Relaxed structures: Imm2 Cu2SnTe3(101) on Fm-3m Ir(111)

1 cell of Cu2SnTe3(101) on 7 of Ir(111), with [1-1-1] along [2-31]; the film is strained by −3.6% and −3.9% in the plane and +3.2% along its normal. The learned potential PET-MAD placed the film on the substrate, for up to three pairs of terminations. DFT then relaxed up to 6 Å on each side of the interface, with the rest of the substrate held and the rest of the film rigid, and the same atoms of each slab alone.

The interface (8 Cu, 42 Ir, 4 Sn and 12 Te atoms), relaxed in r2SCAN+rVV10:
66
Lattice="-1.355 7.0409 0 -5.4201 -4.694 0 0 0 38.4" pbc="T T F"
Ir -5.416 -1.566 6.504
Ir -2.706 -1.566 6.504
Ir -4.061 0.781 6.504
Ir -1.351 0.781 6.504
Ir -5.416 3.128 6.504
Ir -2.706 3.128 6.504
Ir -1.351 5.475 6.504
Ir -5.417 -3.131 8.668
Ir -4.062 -0.784 8.668
Ir -1.352 -0.784 8.668
Ir -5.417 1.563 8.668
Ir -2.707 1.563 8.668
Ir -4.062 3.91 8.668
Ir -1.352 3.91 8.668
Ir -4.065 -2.347 10.87
Ir -5.42 0 10.87
Ir -2.71 0 10.87
Ir 0 0 10.87
Ir -4.065 2.347 10.87
Ir -1.355 2.347 10.87
Ir -2.71 4.694 10.87
Ir -5.416 -1.566 13.098
Ir -2.705 -1.56 13.101
Ir -4.056 0.784 13.088
Ir -1.348 0.792 13.089
Ir -5.409 3.122 13.095
Ir -2.703 3.125 13.094
Ir -1.359 5.472 13.086
Ir -5.426 -3.138 15.306
Ir -4.068 -0.786 15.285
Ir -1.361 -0.78 15.3
Ir -5.412 1.566 15.298
Ir -2.699 1.56 15.313
Ir -4.049 3.897 15.289
Ir -1.349 3.901 15.305
Ir -4.05 -2.348 17.44
Ir -5.401 0.015 17.451
Ir -2.724 -0.034 17.515
Ir -4.081 2.324 17.51
Ir -2.701 4.718 17.491
Ir -1.363 7.011 17.494
Ir -1.315 2.344 17.617
Cu -1.398 -0.732 19.613
Cu -4.173 0.764 19.601
Te -2.756 3.205 19.627
Sn -5.09 -2.873 19.765
Te -6.109 1.699 21.142
Te -3.363 -1.015 21.228
Sn -1.62 2.588 23.2
Cu -3.263 -1.231 23.727
Cu -5.981 1.897 23.653
Te -4.141 3.443 24.436
Te -5.376 -0.299 24.684
Te -1.419 0.139 24.674
Cu -5.594 -0.362 27.21
Cu -1.563 0.32 27.194
Sn -4.115 3.454 27.301
Te -5.287 -2.715 28.111
Te -3.733 0.944 28.296
Te -2.265 5.189 28.298
Cu -3.767 1.154 30.838
Cu -2.418 5.042 30.841
Sn -5.13 -2.769 31.022
Te -3.177 -1.076 31.894
Te -5.997 1.733 31.898
Te -2.148 2.769 31.929

The strained slab of Imm2 Cu2SnTe3(101) alone (8 Cu, 4 Sn and 12 Te atoms), relaxed in r2SCAN+rVV10:
24
Lattice="-1.355 7.0409 0 -5.4201 -4.694 0 0 0 25.6" pbc="T T F"
Sn -4.865 -2.855 6.469
Cu -3.701 1.089 7.821
Cu -2.329 5.058 7.819
Te -1.833 2.664 7.895
Te -3.27 -1.277 8.21
Te -5.944 1.954 8.204
Cu -3.234 -1.187 10.746
Cu -5.958 1.873 10.739
Sn -1.707 2.626 10.752
Te -4.255 3.511 11.596
Te -5.329 -0.309 11.839
Te -1.372 0.129 11.83
Cu -1.516 0.31 14.349
Cu -5.547 -0.372 14.365
Sn -4.068 3.445 14.457
Te -5.24 -2.725 15.267
Te -3.686 0.934 15.451
Te -2.219 5.179 15.454
Cu -3.72 1.145 17.994
Cu -2.371 5.032 17.996
Sn -5.084 -2.779 18.178
Te -3.13 -1.086 19.05
Te -5.95 1.723 19.054
Te -2.102 2.759 19.084
